Relaxed point defects in ZnSiAl8In10P20 (P1)

Each is one defect in a periodic cell, named by the atoms that it adds and removes. Nearby atoms may have rearranged, and its site needn't be the most stable one. Unless it was free, the lattice is the bulk crystal's, which may come from another functional.

One Si vacancy (Al16In20P40SiZn2, charge -3, atomic moments summing to 0.5 μB), loosely relaxed in r2SCAN+rVV10:
79
Lattice="5.9944 4.4795 8.4184 -7.5837 10.1399 0.0023 -7.587 -5.6648 8.4157" pbc="T T T"
In -2.977 2.5 0.846
P -0.716 1.684 1.543
P -3.841 4.425 2.259
In -5.27 8.719 2.88
P -6.783 6.62 3.174
P -2.897 8.005 3.509
Al -0.775 1.005 3.781
P -2.341 -0.772 3.962
In -7.589 2.237 4.237
P -6.205 10.469 4.507
In -3.825 3.494 4.636
P -5.277 1.411 4.895
Al -0.031 4.699 5.084
Al -10.658 4.778 5.072
P -1.431 2.802 5.19
Al -6.845 5.961 5.454
P -8.409 4.185 5.626
P 2.196 4.195 5.634
In -5.987 -3.02 5.898
In -3.115 7.167 5.89
P -4.722 5.261 6.188
In -9.986 8.289 6.343
Al -9.06 -0.48 6.75
P -11.389 6.23 6.728
P -0.767 6.358 6.673
Al -6.129 9.636 6.713
P -7.523 7.735 6.861
Al -2.353 10.932 7.146
Al -5.343 0.735 7.184
P -6.859 -1.066 7.332
P -3.886 9.126 7.313
In -1.554 1.993 7.597
In -12.087 2.053 7.582
P -3.184 0.064 7.887
P -0.188 10.257 7.872
In 2.25 3.226 7.97
In -8.326 3.317 8.082
P -9.783 1.185 8.246
P 0.767 1.17 8.245
Zn -7.58 -5.595 8.384
Zn -4.592 4.498 8.416
P -5.935 2.56 8.514
P -2.948 12.734 8.535
P -12.918 3.993 8.946
Si -0.8 5.693 8.854
P -2.3 4.017 8.995
In -7.708 6.839 9.285
P -9.426 5.019 9.541
P 1.286 5.069 9.535
In -3.903 8.141 9.664
In -6.753 -1.959 9.756
P -5.343 6.113 9.942
P -4.413 -2.727 10.122
Al -3.15 -0.774 10.124
Al -0.058 9.439 10.073
P -1.431 7.455 10.168
Al -9.873 0.549 10.518
Al -6.883 10.634 10.517
P -8.456 8.882 10.652
In -6.116 1.771 10.901
In -3.113 11.92 10.919
P -4.718 9.973 11.224
P -7.758 -0.141 11.294
In -2.293 3.027 11.362
P -3.796 0.991 11.584
Al -9.096 4.267 11.707
Al 1.429 4.236 11.788
P 0.077 2.32 11.889
Al -5.378 5.493 12.198
P -6.9 3.685 12.395
In -4.575 -3.374 12.516
P -3.229 4.797 12.938
In -8.415 7.969 13.037
P -9.869 5.883 13.288
P -6.003 7.29 13.573
Al -3.823 0.305 13.844
P -1.72 -0.376 14.57
In -6.859 2.787 14.76
P -4.471 2.091 15.263

One In vacancy (Al16In19P40Si2Zn2, charge -3), loosely relaxed in r2SCAN+rVV10:
79
Lattice="5.9944 4.4795 8.4184 -7.5837 10.1399 0.0023 -7.587 -5.6648 8.4157" pbc="T T T"
P -0.792 1.662 1.518
Al -2.276 6.179 2.115
P -3.852 4.414 2.237
In -5.265 8.66 2.942
P -6.785 6.599 3.144
P -2.887 7.984 3.523
Al -0.807 1.042 3.772
P -2.35 -0.767 3.939
In -4.573 12.355 4.223
P -6.243 10.446 4.496
In -3.825 3.52 4.614
P -5.28 1.427 4.896
Al -10.609 4.669 5.086
P -1.429 2.827 5.191
Al -0.049 4.77 5.166
Al -6.787 5.96 5.422
P -8.358 4.177 5.602
P 2.212 4.188 5.604
In -2.943 7.149 5.961
P -4.676 5.297 6.182
In -2.293 -1.685 6.323
P -11.339 6.347 6.661
P -0.593 6.497 6.711
Al -6.082 9.662 6.727
P -7.485 7.753 6.822
Al -5.375 0.785 7.184
Al -2.263 10.899 7.209
P -6.897 -1.017 7.338
P -3.866 9.126 7.324
In -1.533 2.05 7.6
P -0.15 10.063 7.72
P -3.195 0.115 7.875
In -8.341 3.193 7.97
In 2.265 3.245 7.971
P -9.822 1.155 8.25
P 0.772 1.178 8.255
Zn -7.566 -5.616 8.425
Zn -4.591 4.507 8.398
P -2.942 12.733 8.531
P -5.961 2.583 8.558
Si -0.812 5.69 8.784
Si -11.385 5.674 8.851
P -12.874 3.99 8.994
P -2.317 4.008 9.02
In 2.952 7.034 9.084
In -7.602 6.954 9.248
P -9.304 5.044 9.529
P 1.275 5.068 9.525
In -6.915 -1.967 9.712
In -3.884 8.148 9.676
P -5.34 6.114 9.957
Al -0.063 9.453 9.953
Al -3.065 -0.716 10.08
P -4.446 -2.698 10.158
P -1.437 7.443 10.155
Al -6.864 10.658 10.531
P -8.431 8.889 10.676
In -3.098 11.919 10.901
In -6.162 1.881 11.005
P -7.72 -0.146 11.311
P -4.722 9.983 11.289
In -2.33 2.995 11.368
P -3.825 0.935 11.581
Al -9.059 4.229 11.813
Al 1.409 4.259 11.774
P 0.081 2.315 11.932
Al -5.458 5.421 12.211
P -6.943 3.668 12.578
In -1.609 6.667 12.594
P -3.255 4.778 12.93
In -8.406 7.966 13.074
P -9.864 5.892 13.31
P -6.014 7.271 13.616
Al -3.843 0.379 13.909
In -0.118 1.501 14.352
P -1.726 -0.396 14.608
P -4.725 2.157 15.124
Al -3.181 3.898 15.149
In -6.199 6.376 16.018

One In vacancy (Al16In19P40Si2Zn2, charge -2, atomic moments summing to 0.5 μB), relaxed in r2SCAN+rVV10:
79
Lattice="5.9944 4.4795 8.4184 -7.5837 10.1399 0.0023 -7.587 -5.6648 8.4157" pbc="T T T"
P -0.785 1.65 1.521
Al -2.274 6.181 2.116
P -3.829 4.395 2.224
In -5.261 8.647 2.94
P -6.769 6.572 3.102
P -2.887 7.973 3.537
Al -0.804 1.027 3.774
P -2.35 -0.777 3.929
In 2.981 2.228 4.215
P -6.238 10.434 4.493
In -3.816 3.51 4.614
P -5.276 1.426 4.907
Al -10.603 4.69 5.088
P -1.42 2.821 5.186
Al -0.056 4.772 5.182
Al -6.787 5.942 5.404
P -8.361 4.168 5.604
P 2.203 4.202 5.609
In -6.117 -2.973 5.937
In -2.952 7.128 5.971
P -4.686 5.282 6.181
In -2.294 -1.678 6.32
P -11.34 6.357 6.666
P -0.604 6.504 6.715
Al -6.091 9.654 6.727
P -7.486 7.74 6.805
Al -5.37 0.792 7.206
Al -2.33 10.911 7.165
P -6.892 -1.007 7.343
P -3.873 9.113 7.315
In -1.528 2.05 7.599
P -0.178 10.175 7.736
P -3.19 0.119 7.881
In -8.332 3.195 7.978
In 2.252 3.248 7.971
P -9.81 1.147 8.248
P 0.776 1.175 8.254
Zn -7.562 -5.62 8.417
Zn -4.584 4.502 8.404
P -2.944 12.737 8.528
P -5.959 2.59 8.602
Si -0.82 5.67 8.769
Si -11.386 5.682 8.851
P -12.876 3.992 8.996
P -2.319 3.994 9.035
In 2.965 7.011 9.072
In -7.601 6.957 9.239
P -9.306 5.045 9.529
P 1.266 5.072 9.528
In -6.921 -1.968 9.707
In -3.878 8.154 9.679
P -5.337 6.117 9.949
Al -0.033 9.381 9.95
Al -3.067 -0.714 10.082
P -1.432 7.421 10.14
P -4.454 -2.692 10.158
Al -6.865 10.661 10.531
P -8.431 8.889 10.671
In -3.093 11.91 10.896
In -6.154 1.842 11.051
P -7.728 -0.154 11.329
P -4.72 9.982 11.285
In -2.334 2.986 11.376
P -3.825 0.922 11.609
Al -9.107 4.238 11.815
Al 1.408 4.256 11.777
P 0.077 2.314 11.935
Al -5.423 5.457 12.216
P -6.954 3.726 12.548
In -1.596 6.667 12.596
P -3.248 4.781 12.936
In -8.407 7.971 13.063
P -9.887 5.906 13.296
P -6.005 7.292 13.603
Al -3.84 0.38 13.935
P -1.72 -0.404 14.606
P -4.724 2.167 15.13
Al -3.172 3.891 15.149
In -6.139 6.432 15.996

One interstitial P atom (Al16In20P41Si2Zn2, charge +1), loosely relaxed in r2SCAN+rVV10:
81
Lattice="5.9944 4.4795 8.4184 -7.5837 10.1399 0.0023 -7.587 -5.6648 8.4157" pbc="T T T"
In -3.015 2.465 0.838
P -0.77 1.57 1.528
Al -2.308 6.132 2.14
P -3.868 4.368 2.262
In -5.378 8.65 2.959
P -6.83 6.567 3.135
P -3.035 7.901 3.521
Al -0.799 1 3.793
P -2.355 -0.786 3.922
In -7.478 2.22 4.234
In -4.566 12.318 4.218
P -6.238 10.438 4.535
In -3.801 3.496 4.653
P -5.21 1.393 4.894
Al -0.016 4.656 5.1
P -1.427 2.786 5.204
Al -10.537 4.897 5.194
Al -6.792 5.951 5.415
P -8.34 4.185 5.619
P 2.221 4.157 5.61
In -3.101 7.135 5.945
P -4.714 5.245 6.214
In -2.301 -1.59 6.327
P -0.748 6.343 6.663
P -11.352 6.495 6.716
Al -9.076 -0.496 6.797
P -7.504 7.769 6.751
Al -6.094 9.653 6.754
Al -5.342 0.74 7.158
Al -2.376 10.858 7.202
P -6.863 -1.054 7.356
P -3.903 9.041 7.42
In -1.507 2.035 7.613
In -12.097 2.044 7.717
P -0.171 10.245 7.845
P -3.178 0.15 7.921
In -8.356 3.211 7.972
In 2.253 3.198 7.968
P -9.811 1.155 8.3
P 0.77 1.154 8.283
Zn -4.552 4.403 8.385
P -5.975 2.546 8.486
P -2.958 12.695 8.52
Si -11.43 5.701 8.843
Si -0.804 5.683 8.843
P -12.932 4.031 9.044
P -2.304 4.015 9.008
In -7.703 6.993 9.128
P -9.369 5.036 9.485
P 1.269 5.035 9.512
In -6.909 -2.078 9.687
In -3.912 8.144 9.827
P -5.46 5.941 9.963
Al -0.063 9.403 10.045
Al -3.031 -0.758 10.085
P -4.446 -2.701 10.187
P -1.448 7.423 10.177
Al -6.888 10.644 10.552
In -6.095 1.517 10.75
P -8.409 8.838 10.695
In -3.127 11.903 10.891
P -7.771 -0.282 11.28
In -2.316 2.976 11.327
P -4.753 9.998 11.344
P -3.792 0.909 11.581
P -6.909 5.308 11.588
Al -9.296 4.14 11.726
Al 1.415 4.226 11.763
P 0.061 2.308 11.929
P -7.149 3.257 12.245
Al -4.962 6.028 12.47
P -3.119 4.77 12.976
In -8.382 7.887 13.07
P -9.858 5.802 13.326
P -5.946 7.575 13.841
Al -3.809 0.268 13.86
In -0.137 1.479 14.327
P -1.712 -0.445 14.586
In -6.829 2.767 14.752
P -4.458 2.07 15.253
Zn -1.605 -1.19 16.802

One interstitial P atom (Al16In20P41Si2Zn2, charge +3), loosely relaxed in r2SCAN+rVV10:
81
Lattice="5.9944 4.4795 8.4184 -7.5837 10.1399 0.0023 -7.587 -5.6648 8.4157" pbc="T T T"
In -3.011 2.494 0.824
P -0.756 1.623 1.51
Al -2.313 6.177 2.136
P -3.851 4.401 2.251
In -5.304 8.662 2.938
P -6.8 6.606 3.172
P -2.923 7.973 3.519
Al -0.766 1.019 3.765
P -2.334 -0.748 3.922
In -4.581 12.33 4.214
P -6.229 10.439 4.503
In -3.816 3.517 4.622
P -5.275 1.44 4.833
P -1.431 2.816 5.143
Al -10.61 4.684 5.09
Al -0.03 4.696 5.104
Al -6.802 5.983 5.442
P -8.349 4.189 5.608
P 2.203 4.174 5.582
In -3.097 7.181 5.927
P -4.704 5.268 6.177
In -9.831 8.342 6.207
In 0.691 8.473 6.377
P -11.346 6.343 6.681
P -0.763 6.36 6.662
Al -6.066 9.666 6.72
P -7.47 7.769 6.849
Al -5.427 0.706 7.028
Al -2.361 10.929 7.186
P -6.899 -1.059 7.34
P -3.866 9.121 7.343
In -1.338 2.094 7.528
In -12.133 2.036 7.606
P -3.197 0.181 7.881
In -8.553 3.259 7.935
P -0.201 10.272 7.899
In 2.302 3.242 7.958
P -9.831 1.142 8.279
P 0.849 1.166 8.273
Zn -7.566 -5.625 8.39
Zn -4.539 4.647 8.39
P -5.951 2.538 8.525
P -2.928 12.749 8.537
Si -0.777 5.73 8.842
Si -11.386 5.685 8.861
P -12.888 4.024 9.007
P -2.29 3.973 9.033
P -3.971 1.886 9.203
In -7.592 6.969 9.249
P 1.282 5.05 9.501
P -9.304 5.075 9.562
In -6.897 -2.02 9.692
In -3.895 8.172 9.693
P -5.34 6.125 9.974
Al -3.011 -0.818 10.097
Al -0.062 9.427 10.082
P -4.453 -2.704 10.165
P -1.45 7.457 10.158
Al -6.834 10.651 10.539
P -8.394 8.887 10.686
In -3.101 11.915 10.897
In -6.295 1.765 11.089
P -7.769 -0.221 11.282
P -4.702 9.982 11.303
P -3.797 0.992 11.502
In -2.175 3.085 11.47
Al -9.204 4.246 11.816
Al 1.437 4.256 11.755
P 0.153 2.302 11.95
Al -5.377 5.506 12.22
P -6.969 3.757 12.411
In -1.595 6.705 12.6
P -3.237 4.81 12.954
In -8.401 7.955 13.06
P -9.87 5.905 13.322
P -6.013 7.284 13.62
Al -3.839 0.274 13.902
In -0.099 1.477 14.339
P -1.718 -0.402 14.575
P -4.507 2.093 15.232
Al -3.113 3.99 15.155

One interstitial P atom (Al16In20P41Si2Zn2, charge -1), loosely relaxed in r2SCAN+rVV10:
81
Lattice="5.9944 4.4795 8.4184 -7.5837 10.1399 0.0023 -7.587 -5.6648 8.4157" pbc="T T T"
In -2.986 2.483 0.842
P -0.722 1.656 1.554
Al -6.002 4.922 1.68
P -3.797 4.401 2.281
In -8.86 7.676 2.484
In -5.227 8.7 2.998
P -6.689 6.611 3.189
Al -4.56 -0.263 3.389
P -2.845 7.987 3.492
Al -0.75 1.125 3.836
P -2.29 -0.614 3.993
In -7.584 2.214 4.231
In -4.564 12.372 4.258
P -6.213 10.466 4.552
In -3.791 3.481 4.663
P -5.267 1.418 4.89
Al -10.621 4.721 5.065
Al 0.014 4.727 5.125
P -1.392 2.863 5.269
Al -6.795 5.971 5.461
P -8.374 4.211 5.583
P 2.242 4.2 5.656
In -6.058 -2.96 5.911
In -3.051 7.13 5.865
P -4.686 5.259 6.195
In -2.286 -1.701 6.318
Al -9.091 -0.453 6.748
P -0.714 6.38 6.69
P -11.329 6.344 6.751
Al -6.072 9.657 6.767
P -7.47 7.761 6.851
Al -5.345 0.768 7.169
P -3.813 9.119 7.23
Al -2.299 10.926 7.172
P -6.872 -1.019 7.336
In -12.12 2.037 7.679
In -1.468 2.009 7.669
P -3.18 0.119 7.887
P -0.17 10.245 7.927
In 2.302 3.2 8.005
In -8.344 3.267 7.958
P -9.797 1.192 8.284
P 0.839 1.152 8.329
Zn -7.521 -5.583 8.404
Zn -4.561 4.417 8.382
P -5.98 2.56 8.516
P -2.877 12.765 8.493
Si -11.392 5.733 8.928
Si -0.737 5.656 8.859
P -2.28 4.017 9.023
P -12.87 4.038 9.08
In -7.57 7.025 9.296
In -3.723 7.927 9.435
P 1.335 5.025 9.541
P -9.29 5.091 9.547
In -6.895 -1.956 9.699
P -5.339 5.999 9.91
Al -3.104 -0.696 10.095
P -4.47 -2.663 10.231
P -1.348 7.4 10.174
Al -9.83 0.511 10.532
Al -6.799 10.626 10.612
P -8.494 8.935 10.69
In -6.129 1.818 10.914
P -5.137 8.959 11.122
P -7.703 -0.144 11.318
In -2.347 3.068 11.407
P -3.833 0.985 11.59
Al -9.133 4.279 11.795
P 0 2.346 11.921
P -4.769 11.002 11.915
Al -5.394 5.592 12.223
P -6.913 3.753 12.377
P -3.277 4.838 12.958
In -8.396 8.018 13.062
P -9.834 5.924 13.32
P -6.042 7.306 13.725
Al -3.798 0.327 13.862
P -1.698 -0.358 14.614
In -6.851 2.826 14.753
P -4.475 2.109 15.267

One interstitial P atom (Al16In20P41Si2Zn2, charge -3), loosely relaxed in r2SCAN+rVV10:
81
Lattice="5.9944 4.4795 8.4184 -7.5837 10.1399 0.0023 -7.587 -5.6648 8.4157" pbc="T T T"
In -2.95 2.475 0.856
P -0.613 1.776 1.443
Al -2.281 6.162 2.103
P -3.825 4.381 2.262
P -6.835 6.531 3.114
In -5.375 8.579 3.068
Al -4.483 -0.182 3.37
P -2.924 7.941 3.505
P -2.208 -0.325 3.658
Al -0.701 1.329 3.719
In -4.561 12.362 4.275
P -6.242 10.5 4.541
In -3.888 3.591 4.695
P -9.989 6.907 4.79
P -5.256 1.44 4.869
Al 0.006 4.788 5.104
P -1.437 2.97 5.226
Al -7.5 6.121 5.329
P 2.227 4.222 5.637
P -8.436 3.992 5.664
In -3.187 7.06 5.877
In -5.871 -3.089 5.998
In -2.068 -1.224 6.1
P -4.978 5.335 6.135
In 0.717 8.472 6.364
P -0.78 6.401 6.672
Al -6.02 9.703 6.76
P -11.293 6.123 6.931
P -7.439 7.876 6.927
Al -5.356 0.781 7.128
P -6.819 -1.039 7.243
P -3.801 9.107 7.236
Al -2.316 10.925 7.201
In -12.091 2.075 7.621
In -1.495 2.074 7.604
P -3.192 0.164 7.87
P -0.154 10.275 7.907
In -8.341 3.194 8.037
In 2.262 3.243 7.988
P -9.806 1.128 8.255
P 0.79 1.198 8.271
Zn -4.592 4.444 8.276
Zn -15.136 4.489 8.442
P -5.957 2.535 8.529
P -2.964 12.732 8.542
Si -0.782 5.691 8.839
P -2.294 4.027 9.022
Si -11.487 5.583 9.034
P -12.946 3.9 9.179
In -7.641 6.943 9.27
P 1.293 5.07 9.518
In -3.946 7.916 9.47
In -6.79 -1.866 9.626
P -9.336 5.009 9.613
P -5.407 5.925 9.905
Al -3.025 -0.761 10.048
P -1.457 7.416 10.137
Al -0.044 9.382 10.079
P -4.424 -2.693 10.262
Al -6.753 10.574 10.519
P -8.417 8.887 10.689
In -6.05 1.781 10.916
In -3.207 11.834 10.892
P -4.718 9.601 11.052
P -7.7 -0.121 11.278
In -2.147 2.939 11.373
P -3.739 0.921 11.572
Al -9.157 4.199 11.832
P 0.263 2.264 11.969
Al -5.375 5.456 12.193
P -6.92 3.666 12.391
In -1.585 6.64 12.611
P -3.218 4.708 12.891
In -8.394 7.959 13.063
P -9.839 5.881 13.335
Al -4.62 9.164 13.476
P -6.019 7.247 13.597
Al -3.756 0.295 13.862
P -1.665 -0.407 14.626
Al -3.069 3.973 15.131
P -4.478 2.076 15.253

One interstitial P atom (Al16In20P41Si2Zn2, charge +2, atomic moments summing to 0.5 μB), loosely relaxed in r2SCAN+rVV10:
81
Lattice="5.9944 4.4795 8.4184 -7.5837 10.1399 0.0023 -7.587 -5.6648 8.4157" pbc="T T T"
In -3.023 2.465 0.846
P -0.767 1.593 1.526
Al -2.299 6.124 2.133
P -3.867 4.37 2.273
In -5.367 8.649 2.961
P -6.824 6.569 3.149
P -3.011 7.89 3.525
Al -0.805 1.001 3.787
P -2.352 -0.789 3.925
In -7.474 2.213 4.232
In -4.589 12.327 4.216
P -6.245 10.437 4.525
In -3.798 3.491 4.664
P -5.211 1.392 4.899
Al -0.013 4.66 5.102
P -1.422 2.789 5.199
Al -10.558 4.82 5.17
Al -6.798 5.934 5.419
P -8.352 4.165 5.618
P 2.218 4.16 5.615
In -3.104 7.129 5.949
P -4.72 5.243 6.231
In -2.317 -1.629 6.316
In 0.734 8.44 6.398
P -0.753 6.345 6.661
P -11.355 6.431 6.701
P -7.502 7.762 6.743
Al -6.104 9.662 6.743
Al -9.07 -0.509 6.804
Al -5.339 0.736 7.163
Al -2.384 10.881 7.209
P -6.858 -1.055 7.361
P -3.905 9.062 7.382
In -1.507 2.02 7.598
In -12.097 2.029 7.723
P -3.176 0.128 7.906
P -0.193 10.257 7.874
In -8.351 3.195 7.97
In 2.251 3.201 7.972
P -9.81 1.146 8.296
P 0.771 1.155 8.278
Zn -4.545 4.383 8.4
P -5.974 2.545 8.498
P -2.962 12.706 8.537
Si -11.437 5.696 8.848
Si -0.802 5.677 8.843
P -12.928 4.021 9.041
P -2.297 4.002 8.999
In -7.736 7.024 9.114
P -9.365 5.024 9.491
P 1.268 5.035 9.515
In -6.906 -2.051 9.699
In -3.885 8.203 9.774
P -5.415 5.958 9.991
Al -3.042 -0.758 10.075
Al -0.067 9.398 10.067
P -4.448 -2.703 10.184
P -1.455 7.415 10.175
Al -6.88 10.646 10.543
P -8.415 8.854 10.7
In -6.071 1.561 10.778
In -3.125 11.9 10.903
P -7.754 -0.238 11.295
In -2.281 2.949 11.306
P -4.753 9.982 11.339
P -7.002 5.417 11.51
P -3.777 0.906 11.585
Al -9.339 4.162 11.755
Al 1.42 4.226 11.767
P 0.083 2.298 11.935
P -7.074 3.401 12.257
Al -4.897 5.962 12.416
P -3.084 4.725 12.972
In -8.421 7.918 13.074
P -9.878 5.828 13.335
P -5.973 7.457 13.791
Al -3.812 0.266 13.862
In -0.132 1.48 14.333
P -1.714 -0.433 14.606
P -4.474 2.074 15.247
Zn -1.606 -1.183 16.819

One interstitial P atom (Al16In20P41Si2Zn2, charge -2, atomic moments summing to 0.3 μB), loosely relaxed in r2SCAN+rVV10:
81
Lattice="5.9944 4.4795 8.4184 -7.5837 10.1399 0.0023 -7.587 -5.6648 8.4157" pbc="T T T"
In -2.994 2.508 0.801
P -0.692 1.712 1.45
P -3.833 4.418 2.237
In -5.345 8.561 3.077
P -6.839 6.521 3.197
P -2.913 7.961 3.516
P -2.265 -0.67 3.721
Al -0.721 1.09 3.695
P -6.191 10.485 4.505
In -3.809 3.506 4.612
P -5.207 1.384 4.848
Al -10.493 4.74 5.042
Al -0.038 4.7 5.051
P -1.419 2.812 5.152
P -8.294 4.025 5.538
Al -6.852 5.91 5.475
P 2.185 4.184 5.602
In -3.099 7.146 5.907
In -1.981 -1.223 6.155
P -4.704 5.245 6.177
P -9.934 6.539 6.468
P -0.75 6.353 6.634
Al -5.945 9.741 6.729
P -11.921 5.832 6.845
P -7.26 7.849 6.789
Al -5.334 0.822 7.141
Al -2.273 10.953 7.147
P -6.889 -0.944 7.296
P -3.756 9.148 7.323
In -12.1 2.096 7.57
In -1.491 2.078 7.578
P -3.182 0.188 7.875
In -8.341 3.248 7.946
P -0.135 10.274 7.87
In 2.278 3.245 7.973
P -9.819 1.188 8.243
P 0.8 1.201 8.248
Zn -4.565 4.516 8.401
P -5.955 2.61 8.51
P -2.936 12.73 8.507
Si -0.779 5.719 8.821
P -2.278 4.044 8.996
Si -11.567 5.567 9.014
In -7.678 6.964 9.124
P -12.996 3.86 9.186
P -9.38 5.043 9.509
P 1.295 5.074 9.502
In -6.85 -1.914 9.643
In -3.908 8.126 9.661
P -5.389 6.107 9.906
Al -3.039 -0.732 10.031
P -1.436 7.439 10.137
Al -0.054 9.41 10.056
P -4.445 -2.672 10.178
Al -9.867 0.527 10.507
Al -6.848 10.643 10.502
P -8.418 8.882 10.633
In -6.1 1.773 10.87
In -3.118 11.876 10.874
P -4.72 9.951 11.227
P -7.724 -0.146 11.259
In -2.264 2.97 11.33
P -3.792 0.923 11.547
Al 1.467 4.235 11.731
Al -9.182 4.242 11.751
P 0.13 2.302 11.911
Al -5.388 5.474 12.16
P -6.945 3.687 12.329
In -1.531 6.58 12.57
In -12.125 6.714 12.616
P -3.238 4.73 12.869
In -8.332 7.995 13.031
P -9.813 5.917 13.283
P -5.94 7.283 13.552
Al -3.846 0.286 13.825
In -0.241 1.552 14.315
P -1.769 -0.431 14.573
In -6.88 2.802 14.722
Al -3.125 4.026 15.119
P -4.491 2.096 15.215
Zn -1.577 -1.159 16.807

One interstitial Al atom (Al17In20P40Si2Zn2, charge +3), relaxed in r2SCAN+rVV10:
81
Lattice="5.9944 4.4795 8.4184 -7.5837 10.1399 0.0023 -7.587 -5.6648 8.4157" pbc="T T T"
P -0.764 1.621 1.506
Al -2.319 6.174 2.131
P -3.86 4.397 2.246
In -5.304 8.665 2.928
P -6.801 6.605 3.166
P -2.928 7.968 3.519
Al -0.769 1.009 3.758
P -2.332 -0.761 3.924
In -4.579 12.334 4.21
P -6.227 10.441 4.499
In -3.827 3.501 4.616
P -5.281 1.425 4.864
P -1.433 2.811 5.137
Al -10.613 4.692 5.085
Al -0.024 4.688 5.103
Al -6.803 5.977 5.435
P -8.363 4.199 5.609
P 2.223 4.202 5.564
In -6.083 -3.006 5.937
In -3.11 7.172 5.925
P -4.704 5.252 6.176
In -9.815 8.381 6.233
In 0.675 8.465 6.373
P -0.778 6.337 6.672
P -11.328 6.364 6.684
Al -6.057 9.658 6.712
Al -9.108 -0.481 6.752
P -7.461 7.763 6.849
Al -5.425 0.722 7.089
Al -2.352 10.929 7.181
P -6.899 -1.06 7.335
P -3.858 9.119 7.341
In -1.322 2.037 7.493
In -12.113 2.036 7.609
P -3.196 0.176 7.891
In -8.481 3.281 7.949
In 2.315 3.257 7.942
P -0.194 10.272 7.898
P -9.806 1.169 8.282
P 0.868 1.172 8.26
Zn -7.566 -5.624 8.384
Zn -4.616 4.595 8.385
P -5.993 2.538 8.543
P -2.923 12.745 8.534
Si -11.385 5.69 8.862
Si -0.782 5.729 8.85
P -2.3 3.93 9.03
P -12.886 4.027 8.997
In 2.974 6.971 9.239
Al -3.834 2.01 9.274
In -7.601 6.968 9.253
P 1.266 5.04 9.511
P -9.308 5.075 9.562
In -6.909 -2.015 9.689
In -3.906 8.162 9.688
P -5.343 6.114 9.972
Al -3.028 -0.817 10.074
Al -0.068 9.422 10.078
P -4.462 -2.703 10.164
P -1.462 7.44 10.167
Al -6.837 10.643 10.523
P -8.408 8.893 10.679
In -3.106 11.907 10.89
In -6.326 1.759 11.015
P -7.783 -0.225 11.292
P -4.711 9.976 11.292
P -3.817 1.005 11.463
In -2.14 3.102 11.532
Al -9.204 4.241 11.815
Al 1.441 4.256 11.776
P 0.17 2.288 11.953
Al -5.4 5.499 12.219
P -6.971 3.731 12.405
In -1.591 6.71 12.625
P -3.253 4.819 12.962
In -8.406 7.958 13.055
P -9.87 5.904 13.318
P -6.018 7.288 13.619
Al -3.82 0.318 13.883
P -1.72 -0.397 14.57
P -4.517 2.105 15.233

One interstitial Al atom (Al17In20P40Si2Zn2, charge +2, atomic moments summing to 0.5 μB), relaxed in r2SCAN+rVV10:
81
Lattice="5.9944 4.4795 8.4184 -7.5837 10.1399 0.0023 -7.587 -5.6648 8.4157" pbc="T T T"
In -3.008 2.495 0.826
P -0.75 1.627 1.511
Al -2.316 6.177 2.13
P -3.855 4.401 2.255
In -5.304 8.667 2.936
P -6.799 6.61 3.167
P -2.923 7.974 3.519
Al -0.772 1.01 3.761
P -2.328 -0.765 3.922
In -4.586 12.34 4.209
P -6.228 10.443 4.507
In -3.821 3.501 4.626
P -5.276 1.425 4.862
P -1.427 2.811 5.141
Al -10.612 4.681 5.084
Al -0.029 4.696 5.103
Al -6.804 5.973 5.436
P -8.364 4.192 5.605
P 2.208 4.185 5.586
In -6.085 -3.003 5.935
In -3.096 7.169 5.926
P -4.703 5.259 6.177
In -9.845 8.383 6.252
In 0.693 8.472 6.358
P -11.338 6.338 6.676
P -0.755 6.361 6.664
Al -6.069 9.653 6.72
Al -9.109 -0.481 6.751
P -7.471 7.757 6.839
Al -5.41 0.733 7.095
Al -2.359 10.927 7.177
P -6.894 -1.049 7.334
P -3.863 9.117 7.337
In -1.359 2.041 7.512
In -12.128 2.035 7.602
P -3.179 0.142 7.861
In -8.476 3.255 7.949
P -0.201 10.268 7.892
In 2.297 3.248 7.961
P -9.833 1.16 8.278
P 0.847 1.167 8.264
Zn -7.567 -5.626 8.388
Zn -4.606 4.588 8.387
P -6.013 2.56 8.531
P -2.93 12.743 8.53
Si -0.776 5.738 8.847
Si -11.385 5.685 8.856
P -2.307 3.936 9.037
P -12.889 4.022 9.004
In -7.599 6.969 9.246
Al -3.847 1.991 9.279
P 1.284 5.058 9.514
P -9.309 5.071 9.551
In -6.902 -2.006 9.689
In -3.89 8.165 9.691
P -5.337 6.123 9.961
Al -3.028 -0.798 10.071
Al -0.062 9.431 10.08
P -4.456 -2.7 10.16
P -1.443 7.463 10.167
Al -6.84 10.646 10.527
P -8.409 8.892 10.679
In -3.106 11.911 10.891
In -6.301 1.766 11.009
P -7.775 -0.214 11.29
P -4.711 9.977 11.294
P -3.816 0.985 11.519
In -2.163 3.083 11.512
Al -9.199 4.247 11.806
Al 1.447 4.257 11.769
P 0.164 2.295 11.952
Al -5.39 5.501 12.207
P -6.965 3.74 12.392
In -1.587 6.71 12.614
P -3.246 4.818 12.961
In -8.408 7.963 13.055
P -9.873 5.905 13.314
P -6.021 7.28 13.61
Al -3.831 0.295 13.885
P -1.72 -0.399 14.579
P -4.505 2.097 15.237
